Relaxed crystal structures

InCl (R3m), relaxed in r2SCAN+rVV10:
{"group": "R3m", "cell": {"a": 13.052, "c": 3.895}, "sites": [["In", "9b", 0.9108, 0.0892, 0.475], ["Cl", "9b", 0.1277, 0.8723, -0.0139]]}

InCl (Pnma), relaxed in r2SCAN+rVV10:
{"group": "Pnma", "cell": {"a": 8.67, "b": 4.185, "c": 6.222}, "sites": [["In", "4c", 0.0817, 0.25, 0.6783], ["Cl", "4c", 0.1748, 0.25, 0.1149]]}

In2ClF (P21/m), relaxed in r2SCAN+rVV10:
{"group": "P2_1/m", "cell": {"a": 10.237, "b": 3.681, "c": 5.232, "beta": 98.65}, "sites": [["In", "2e", 0.0824, 0.25, 0.7961], ["In", "2e", 0.399, 0.75, 0.2042], ["F", "2e", 0.2516, 0.25, 0.1273], ["Cl", "2e", 0.2575, 0.75, 0.644]]}

TlInCl2 (P21/m), relaxed in r2SCAN+rVV10:
{"group": "P2_1/m", "cell": {"a": 8.233, "b": 4.479, "c": 6.29, "beta": 89.72}, "sites": [["In", "2e", 0.067, 0.25, 0.6874], ["Tl", "2e", 0.4264, 0.75, 0.1971], ["Cl", "2e", 0.1693, 0.25, 0.1127], ["Cl", "2e", 0.3228, 0.75, 0.6496]]}

InF (Fddd), relaxed in r2SCAN+rVV10:
{"group": "Fddd", "origin": 1, "cell": {"a": 7.586, "b": 9.658, "c": 9.257}, "sites": [["In", "16e", 0.2549, 0, 0], ["F", "16g", 0, 0, 0.1443]]}

TlInF2 (C2/c), relaxed in r2SCAN+rVV10:
{"group": "C2/c", "cell": {"a": 8.365, "b": 7.951, "c": 5.818, "beta": 125.43}, "sites": [["In", "4e", 0, 0.1525, 0.25], ["Tl", "4e", 0, 0.6228, 0.25], ["F", "8f", 0.1757, 0.9569, 0.2306]]}

TlInF2 (P21/m), relaxed in r2SCAN+rVV10:
{"group": "P2_1/m", "cell": {"a": 6.029, "b": 4.634, "c": 5.757, "beta": 96.32}, "sites": [["In", "2e", 0.253, 0.25, 0.0227], ["Tl", "2e", 0.7248, 0.25, 0.5022], ["F", "2e", 0.8886, 0.25, 0.0668], ["F", "2e", 0.1444, 0.25, 0.644]]}

In3O4F (C2/m), relaxed in r2SCAN+rVV10:
{"group": "C2/m", "cell": {"a": 10.749, "b": 3.267, "c": 5.967, "beta": 112.4}, "sites": [["In", "2a", 0, 0, 0], ["In", "4i", 0.2049, 0, 0.7175], ["O", "4i", 0.6223, 0, 0.9081], ["O", "4i", 0.1778, 0, 0.3161], ["F", "2c", 0, 0, 0.5]]}
